Relaxed surfaces of BaTi3O7 (C2/c)

Miller indices refer to the conventional cell with roughly a = 16.4 Å, b = 5.8 Å, c = 13.7 Å, beta = 125.1°. A slab's termination, or an adsorbate's site, needn't be the most stable one. Unless it was free, the lattice is the bulk crystal's, which may come from another functional.

A (10-1) slab (8 Ba, 56 O and 24 Ti atoms), relaxed in r2SCAN with the first 32 atoms held:
88
Lattice="5.8421 0 0 0 14.0898 0 0 0 28.5046" pbc="T T F"
O 0.309 1.056 11.878
O 2.831 1.056 11.878
O 0.09 8.101 11.878
O 2.612 8.101 11.878
Ti 2.912 4.654 12.012
Ti 0.009 11.699 12.012
O 1.496 3.448 12.435
O 1.425 10.493 12.435
O 4.422 3.701 12.829
Ti 1.342 7.027 12.801
O 4.341 10.746 12.829
Ti 1.579 14.072 12.801
O 2.884 5.815 13.468
O 5.805 5.767 13.488
O 2.959 12.811 13.488
O 0.037 12.86 13.468
Ba 4.521 1.221 14.067
Ba 4.242 8.265 14.067
O 1.538 1.013 14.438
O 1.384 8.058 14.438
Ti 4.633 4.632 14.594
Ti 4.13 11.677 14.594
O 3.024 3.496 15.124
O 5.74 10.54 15.124
O 0.103 3.549 15.17
O 2.818 10.594 15.17
Ti 1.712 2.413 15.701
Ti 1.209 9.458 15.701
O 4.459 6.032 15.857
O 4.305 13.077 15.857
Ba 1.6 5.824 16.228
Ba 1.321 12.869 16.228
O 4.318 3.08 7.958
O 4.445 10.124 7.958
O 2.905 5.647 8.556
O 5.663 5.651 8.606
O 0.016 12.692 8.556
O 3.1 12.696 8.606
Ti 4.252 4.335 9.05
Ti 4.511 11.38 9.05
Ti 1.369 6.165 9.278
Ti 1.552 13.21 9.278
O 1.553 0.937 9.4
Ba 4.49 0.956 9.413
O 1.368 7.982 9.4
Ba 4.273 8.001 9.413
O 5.837 3.335 10.314
O 2.953 3.389 10.337
O 2.927 10.38 10.314
O 5.81 10.433 10.337
Ti 1.6 2.156 10.93
Ti 1.321 9.201 10.93
O 4.349 5.472 11.017
O 4.415 12.517 11.017
O 1.408 5.721 11.175
O 1.513 12.766 11.175
Ti 5.758 4.463 11.757
Ti 3.006 11.508 11.757
O 2.893 1.26 16.808
O 0.028 8.305 16.808
O 5.787 1.205 16.853
O 2.976 8.249 16.853
Ti 4.326 0.115 17.417
Ti 4.437 7.16 17.417
O 1.485 3.25 17.514
O 1.436 10.295 17.514
O 4.384 3.43 17.631
O 4.379 10.475 17.631
O 5.718 6.017 18.347
O 3.045 13.062 18.347
O 3.171 6.021 18.373
O 5.592 13.066 18.373
Ti 0.054 2.316 18.527
Ti 2.867 9.361 18.527
Ti 2.841 2.392 18.643
Ti 0.08 9.437 18.643
Ti 4.451 4.676 18.856
Ti 4.313 11.721 18.856
O 4.351 1.293 19.075
O 4.412 8.338 19.075
O 1.446 1.433 19.407
O 1.475 8.478 19.407
O 3.047 3.787 19.845
O 5.788 3.758 19.801
O 2.975 10.803 19.801
O 5.716 10.832 19.845
Ba 1.501 5.876 20.21
Ba 1.42 12.921 20.21

A (111) slab (12 Ba, 84 O and 36 Ti atoms), relaxed in r2SCAN:
132
Lattice="8.6953 0 0 -3.223 13.8924 0 0 0 29.2937" pbc="T T F"
O 6.229 3.37 8.006
Ba -0.211 2.052 8.215
O -0.958 6.587 8.448
Ba 2.386 9.238 8.393
O 4.843 7.521 8.531
O 1.532 13.24 8.487
O 1.998 0.47 8.716
Ti 6.582 7.905 9.043
O -0.273 8.997 8.95
O 0.757 4.274 9.089
Ti 3.744 0.72 9.203
Ti 0.551 6.019 9.342
O 3.386 11.401 9.3
O 3.661 2.627 9.438
Ti 3.091 13.198 9.541
Ti 5.585 3.221 9.551
O 2.263 6.864 9.573
O 6.179 9.754 9.593
O 5.84 1.264 9.674
O 4.979 13.774 9.799
O 4.793 5.091 10.048
Ti 4.136 6.694 10.148
Ti -0.679 10.323 10.184
O -1.177 12.124 10.319
Ti -1.98 13.782 10.466
O 7.234 3.418 10.603
O 1.007 2.056 10.735
O 1.189 10.401 10.692
O 5.983 7.47 10.756
O 3.661 9.02 10.762
O 3.213 0.581 10.966
Ti 0.321 3.763 10.996
O 0.01 5.834 11.023
Ti 2.954 10.92 11.184
Ti 3.046 2.566 11.289
Ti 5.407 9.354 11.28
O 2.605 12.811 11.255
O 2.19 4.225 11.595
O 4.87 11.149 11.667
O -1.179 9.651 11.816
O 4.75 2.878 11.938
Ba 1.25 7.973 12.208
Ba 7.061 1.164 12.281
O 3.84 6.681 12.32
Ba 6.391 5.325 12.48
O -2.245 13.742 12.465
Ba 0.325 12.394 12.74
O 0.025 3.696 12.914
O 2.73 10.61 13.03
O 2.597 2.321 13.21
O 5.355 9.194 13.194
Ti 1.8 4.003 13.505
O -1.102 7.547 13.628
Ti 4.765 10.995 13.585
O 4.785 0.749 13.742
Ti -1.462 9.368 13.837
Ti 4.429 2.66 13.895
O 1.653 5.917 13.951
O 4.353 12.885 13.978
O 3.757 4.481 14.085
Ti 3.577 6.497 14.08
O -2.154 11.338 14.054
O 0.345 9.931 14.243
O 6.255 3.104 14.34
Ti -2.519 13.669 14.299
O 2.793 8.257 14.583
O 0.014 1.433 14.711
O 5.248 6.586 14.954
Ti 2.103 9.913 14.995
O -0.76 13.651 15.05
Ti 7.926 3.192 15.214
O -0.95 5.208 15.209
O 1.738 12.244 15.239
O 1.154 3.773 15.343
O 3.926 10.697 15.315
Ti -1.622 7.029 15.399
Ti 4.27 0.322 15.457
O -1.977 8.94 15.552
O 3.91 2.142 15.666
Ti 3.515 12.587 15.708
Ti 1.008 5.686 15.788
O 6.148 0.496 16.099
O 0.211 7.368 16.083
O 5.55 12.972 16.264
O 2.782 5.993 16.38
Ba -0.74 11.188 16.554
Ba 5.112 4.364 16.814
O 1.829 9.84 16.829
O 7.662 3.009 16.973
Ba 4.442 8.526 17.012
Ba 1.558 1.717 17.086
O 6.752 6.812 17.355
O 3.986 0.039 17.478
O 3.41 12.433 17.627
O 0.617 5.464 17.699
Ti 6.096 0.335 18.014
Ti -0.238 7.124 18.004
O 5.675 10.771 18.039
Ti 5.325 12.662 18.11
O 2.798 3.856 18.271
Ti 2.487 5.927 18.297
O -0.406 9.108 18.328
O 7.842 0.67 18.532
O 5.52 2.22 18.538
O 1.8 7.633 18.559
O -1.604 13.181 18.602
O 4.269 6.271 18.69
Ti 1.564 9.8 18.828
O 0.762 11.458 18.974
Ti 7.367 2.995 19.145
Ti 0.264 13.259 19.11
O 6.709 4.598 19.246
O 3.301 9.808 19.494
O 5.662 8.426 19.619
O 0.545 2.825 19.721
Ti 5.918 6.468 19.743
O 2.101 13.828 19.701
Ti 5.188 10.384 19.752
O -0.854 7.062 19.856
Ti 2.257 3.67 19.952
O 4.894 12.181 19.994
Ti -0.937 8.97 20.091
O 2.051 5.415 20.205
O 3.081 0.693 20.343
Ti 4.921 1.785 20.251
O 0.81 9.22 20.578
O 6.66 2.168 20.763
O 3.765 3.102 20.846
O -1.947 10.342 20.806
Ba 0.422 0.452 20.9
Ba 3.019 7.638 21.078
O 5.274 6.32 21.288

A (11-2) slab (12 Ba, 84 O and 36 Ti atoms), relaxed in r2SCAN:
132
Lattice="8.6953 0 0 2.6648 14.0102 0 0 0 28.6391" pbc="T T F"
O 5.491 5.204 7.806
Ba 7.933 6.667 8.042
O 2.262 0.089 8.113
O 4.429 1.731 8.054
O 6.958 2.782 8.149
Ti 5.277 3.413 8.207
O 1.896 8.631 8.249
O 4.584 9.9 8.421
Ti 6.546 13.887 8.586
O 6.427 11.881 8.76
Ti 3.631 8.356 8.915
Ti 6.938 1.177 9.043
O 9.159 4.637 9.025
O 8.628 13.59 9.003
O 3.267 6.389 9.202
O 5.52 7.62 9.16
O 7.868 9.225 9.295
Ti 6.204 10.204 9.282
O 8.578 0.839 9.515
Ti 5.094 5.88 9.644
Ba 2.129 2.542 9.696
O 4.691 3.879 9.831
Ti 9.7 9.127 9.828
Ba 3.674 12.46 9.758
O 10.24 10.889 9.986
O 6.912 5.58 10.343
O 3.726 0.094 10.425
O 9.418 7.096 10.378
O 2.951 8.547 10.559
Ti 8.622 4.821 10.667
O 6.329 1.42 10.772
Ti 2.447 6.615 10.927
O 5.482 10.192 10.987
Ti 8.326 13.512 10.959
O 8.381 3.037 11.197
O 1.862 4.823 11.314
O 8.001 11.721 11.399
O 4.443 6.214 11.519
O 10.112 13.236 11.521
Ti 8.154 1.236 11.68
O 1.193 0.53 11.833
O 9.391 9.418 11.834
Ti 9.881 11.158 11.814
Ba 7.134 7.951 11.911
O 3.471 2.168 12.263
Ba 5.758 3.66 12.3
Ti 3.03 0.421 12.381
O 2.997 11.01 12.479
O 8.447 5.466 12.707
Ti 4.789 10.517 12.703
O 5.42 12.322 12.69
O 7.56 13.827 12.713
O 2.334 6.811 12.876
O 4.536 8.527 13.147
Ti 1.732 4.976 13.271
Ti 7.375 12.011 13.259
O 7.461 1.388 13.352
Ti 4.257 6.786 13.451
O 6.621 10.194 13.498
O 1.322 3.113 13.654
O 9.163 11.569 13.746
O 3.49 4.538 13.757
O 5.941 6.023 13.885
O 2.717 0.715 14.199
Ti 3.162 2.575 14.206
Ba 3.042 13.247 14.284
Ti 7.782 5.76 14.433
O 8.228 7.62 14.44
Ba 1.872 9.098 14.355
O 5.004 2.312 14.754
O 7.455 3.797 14.882
O 4.447 10.776 14.893
O 9.622 5.222 14.985
O 6.988 12.151 15.142
Ti 6.688 1.549 15.189
O 3.484 6.947 15.288
Ti 9.213 3.359 15.368
Ti 6.235 10.334 15.38
O 9.074 13.818 15.492
O 8.61 1.524 15.763
O 2.497 2.869 15.933
O 6.049 8.519 15.926
O 8.19 10.024 15.95
Ti 8.82 11.828 15.936
O 10.613 11.336 16.16
Ba 5.187 4.675 16.339
Ti 7.915 7.914 16.258
O 7.473 6.167 16.376
Ba 3.81 0.384 16.728
O 9.751 7.805 16.806
Ti 3.729 11.187 16.825
O 4.218 12.928 16.805
Ti 2.791 7.099 16.959
O 6.501 2.121 17.12
O 3.498 9.11 17.118
O 5.608 10.624 17.24
O 9.083 3.512 17.325
O 2.564 5.298 17.442
Ti 8.498 1.72 17.712
Ti 5.284 8.834 17.68
O 8.127 12.153 17.652
O 4.616 6.916 17.867
Ti 2.322 3.514 17.972
O 10.658 13.799 18.081
O 7.218 8.241 18.214
O 1.527 1.239 18.261
O 4.033 2.755 18.296
O 3.369 11.456 18.653
O 6.254 4.456 18.808
Ti 3.909 13.218 18.811
Ba 8.815 5.794 18.944
Ba 9.935 9.885 18.881
Ti 5.85 2.455 18.995
O 2.367 7.496 19.124
O 5.741 13.12 19.344
O 7.678 1.946 19.437
Ti 7.406 12.141 19.357
O 5.424 0.715 19.479
O 1.786 3.698 19.614
Ti 4.007 7.158 19.596
O 4.981 8.755 19.636
Ti 9.979 13.989 19.724
O 7.183 10.465 19.879
Ti 7.063 8.458 20.053
O 9.026 12.446 20.219
Ti 5.667 4.922 20.432
O 3.018 13.714 20.39
O 3.987 5.553 20.49
O 8.683 8.246 20.526
Ba 3.012 1.668 20.597
O 6.515 6.604 20.585
O 5.453 3.131 20.833
